Relaxed structures: Li4CaSb2

In Li4CaSb2, one Li atom in 28 (11-fold site) was replaced by Mn or Cd. All runs used one cell of 49 atoms, in which the atoms and the lattice relaxed.

Li4CaSb2 (R-3m), relaxed in r2SCAN (our DFT code):
{"group": "R-3m", "cell": {"a": 4.666, "c": 24.367}, "sites": [["Ca", "3a", 0, 0, 0], ["Li", "6c", 0, 0, 0.1356], ["Li", "6c", 0, 0, 0.4211], ["Sb", "6c", 0, 0, 0.2519]]}

Li4CaSb2 (R-3m), relaxed in LDA (VASP):
{"group": "R-3m", "cell": {"a": 4.581, "c": 23.655}, "sites": [["Ca", "3a", 0, 0, 0], ["Li", "6c", 0, 0, 0.1354], ["Li", "6c", 0, 0, 0.4218], ["Sb", "6c", 0, 0, 0.2529]]}

Mn substituting for Li (11-fold site) in Li4CaSb2 (R-3m), 1 in 28, spin-polarized, relaxed in r2SCAN (our DFT code):
{"group": "R3", "cell": {"a": 12.3, "c": 24.408}, "sites": [["Ca", "3a", 0, 0, 0.0019], ["Ca", "9b", 0.049, 0.2371, 0.667], ["Ca", "9b", 0.1394, 0.7107, 0.0002], ["Li", "3a", 0, 0, 0.1364], ["Li", "3a", 0, 0, 0.4198], ["Li", "3a", 0, 0, 0.5747], ["Li", "9b", 0.045, 0.2377, 0.2439], ["Li", "9b", 0.048, 0.238, 0.0892], ["Li", "9b", 0.0483, 0.2402, 0.8021], ["Li", "9b", 0.049, 0.2382, 0.5296], ["Li", "9b", 0.1396, 0.7149, 0.5772], ["Li", "9b", 0.1412, 0.7112, 0.8634], ["Li", "9b", 0.1426, 0.7151, 0.4276], ["Li", "9b", 0.1456, 0.7157, 0.1356], ["Mn", "3a", 0, 0, 0.8658], ["Sb", "3a", 0, 0, 0.2521], ["Sb", "3a", 0, 0, 0.7509], ["Sb", "9b", 0.0463, 0.2329, 0.9171], ["Sb", "9b", 0.0471, 0.2386, 0.4137], ["Sb", "9b", 0.1426, 0.7146, 0.7478], ["Sb", "9b", 0.1453, 0.7164, 0.2517]]}

Mn substituting for Li (11-fold site) in Li4CaSb2 (R-3m), 1 in 28, spin-polarized, relaxed in PBEsol (our DFT code):
{"group": "R3", "cell": {"a": 12.194, "c": 23.965}, "sites": [["Ca", "3a", 0, 0, 0.0015], ["Ca", "9b", 0.0491, 0.2363, 0.6671], ["Ca", "9b", 0.1389, 0.7115, 0], ["Li", "3a", 0, 0, 0.1364], ["Li", "3a", 0, 0, 0.4192], ["Li", "3a", 0, 0, 0.5716], ["Li", "9b", 0.0446, 0.2379, 0.2432], ["Li", "9b", 0.0478, 0.2379, 0.091], ["Li", "9b", 0.0484, 0.2386, 0.5295], ["Li", "9b", 0.0486, 0.2398, 0.8024], ["Li", "9b", 0.1399, 0.7147, 0.5749], ["Li", "9b", 0.1418, 0.7111, 0.8633], ["Li", "9b", 0.1425, 0.7151, 0.4301], ["Li", "9b", 0.1465, 0.7158, 0.1354], ["Mn", "3a", 0, 0, 0.8666], ["Sb", "3a", 0, 0, 0.2533], ["Sb", "3a", 0, 0, 0.7519], ["Sb", "9b", 0.0461, 0.2317, 0.9178], ["Sb", "9b", 0.0474, 0.239, 0.4126], ["Sb", "9b", 0.1424, 0.7146, 0.7469], ["Sb", "9b", 0.1453, 0.7162, 0.2523]]}

Cd substituting for Li (11-fold site) in Li4CaSb2 (R-3m), 1 in 28, relaxed in r2SCAN (our DFT code):
{"group": "R3", "cell": {"a": 12.333, "c": 24.454}, "sites": [["Ca", "3a", 0, 0, 0.0013], ["Ca", "9b", 0.0479, 0.2407, 0.6667], ["Ca", "9b", 0.1428, 0.7112, 0.0004], ["Cd", "3a", 0, 0, 0.8621], ["Li", "3a", 0, 0, 0.1362], ["Li", "3a", 0, 0, 0.4243], ["Li", "3a", 0, 0, 0.5812], ["Li", "9b", 0.0479, 0.2418, 0.8024], ["Li", "9b", 0.048, 0.2347, 0.5307], ["Li", "9b", 0.0483, 0.2377, 0.2414], ["Li", "9b", 0.0488, 0.238, 0.0886], ["Li", "9b", 0.1417, 0.713, 0.8638], ["Li", "9b", 0.1418, 0.7147, 0.5794], ["Li", "9b", 0.1421, 0.7147, 0.4217], ["Li", "9b", 0.1424, 0.7146, 0.1363], ["Sb", "3a", 0, 0, 0.2514], ["Sb", "3a", 0, 0, 0.7444], ["Sb", "9b", 0.0469, 0.2378, 0.415], ["Sb", "9b", 0.0483, 0.2396, 0.9196], ["Sb", "9b", 0.1432, 0.7151, 0.748], ["Sb", "9b", 0.1435, 0.7151, 0.2524]]}

Cd substituting for Li (11-fold site) in Li4CaSb2 (R-3m), 1 in 28, relaxed in PBEsol (our DFT code):
{"group": "R3", "cell": {"a": 12.229, "c": 24.044}, "sites": [["Ca", "3a", 0, 0, 0.0013], ["Ca", "9b", 0.0478, 0.2407, 0.6668], ["Ca", "9b", 0.1431, 0.7108, 0.0004], ["Cd", "3a", 0, 0, 0.8622], ["Li", "3a", 0, 0, 0.1362], ["Li", "3a", 0, 0, 0.4268], ["Li", "3a", 0, 0, 0.5796], ["Li", "9b", 0.0479, 0.2414, 0.8026], ["Li", "9b", 0.048, 0.2377, 0.2384], ["Li", "9b", 0.0486, 0.2379, 0.0897], ["Li", "9b", 0.0487, 0.2351, 0.5307], ["Li", "9b", 0.1413, 0.7133, 0.8637], ["Li", "9b", 0.1418, 0.7148, 0.5785], ["Li", "9b", 0.1423, 0.7148, 0.4234], ["Li", "9b", 0.1424, 0.7149, 0.1364], ["Sb", "3a", 0, 0, 0.2522], ["Sb", "3a", 0, 0, 0.7436], ["Sb", "9b", 0.0467, 0.2377, 0.4142], ["Sb", "9b", 0.0484, 0.2394, 0.9205], ["Sb", "9b", 0.1431, 0.7151, 0.7471], ["Sb", "9b", 0.1438, 0.7154, 0.2535]]}

Cd substituting for Li (11-fold site) in Li4CaSb2 (R-3m), 1 in 28, relaxed in LDA (VASP):
{"group": "R3", "cell": {"a": 12.1, "c": 23.723}, "sites": [["Ca", "3a", 0, 0, 0.9987], ["Ca", "9b", 0.0447, 0.8095, 0.6663], ["Ca", "9b", 0.1403, 0.4255, 0.9999], ["Cd", "3a", 0, 0, 0.1376], ["Li", "3a", 0, 0, 0.42], ["Li", "3a", 0, 0, 0.5744], ["Li", "3a", 0, 0, 0.8638], ["Li", "9b", 0.0466, 0.8083, 0.8026], ["Li", "9b", 0.0476, 0.8089, 0.5304], ["Li", "9b", 0.0481, 0.809, 0.2444], ["Li", "9b", 0.0482, 0.8087, 0.0887], ["Li", "9b", 0.1407, 0.4262, 0.8643], ["Li", "9b", 0.1438, 0.429, 0.4275], ["Li", "9b", 0.1439, 0.4287, 0.5765], ["Li", "9b", 0.1465, 0.4318, 0.1357], ["Sb", "3a", 0, 0, 0.2568], ["Sb", "3a", 0, 0, 0.7473], ["Sb", "9b", 0.0483, 0.8098, 0.9195], ["Sb", "9b", 0.0486, 0.8103, 0.4129], ["Sb", "9b", 0.1422, 0.427, 0.7459], ["Sb", "9b", 0.1422, 0.4289, 0.2526]]}

Cd substituting for Li (11-fold site) in Li4CaSb2 (R-3m), 1 in 28, relaxed in HSE06 (our DFT code):
{"group": "R3", "cell": {"a": 12.291, "c": 24.422}, "sites": [["Ca", "3a", 0, 0, 0.9981], ["Ca", "9b", 0.0437, 0.8097, 0.6663], ["Ca", "9b", 0.1404, 0.4259, 0.9999], ["Cd", "3a", 0, 0, 0.1381], ["Li", "3a", 0, 0, 0.4214], ["Li", "3a", 0, 0, 0.5736], ["Li", "3a", 0, 0, 0.8635], ["Li", "9b", 0.0462, 0.8079, 0.803], ["Li", "9b", 0.0481, 0.8089, 0.2432], ["Li", "9b", 0.0482, 0.8074, 0.0875], ["Li", "9b", 0.0482, 0.8091, 0.5303], ["Li", "9b", 0.1385, 0.4235, 0.8645], ["Li", "9b", 0.1434, 0.429, 0.4279], ["Li", "9b", 0.1444, 0.4288, 0.5764], ["Li", "9b", 0.1467, 0.4313, 0.1362], ["Sb", "3a", 0, 0, 0.2551], ["Sb", "3a", 0, 0, 0.7487], ["Sb", "9b", 0.0485, 0.8098, 0.9185], ["Sb", "9b", 0.0492, 0.811, 0.4144], ["Sb", "9b", 0.1421, 0.4289, 0.2514], ["Sb", "9b", 0.143, 0.4283, 0.7478]]}
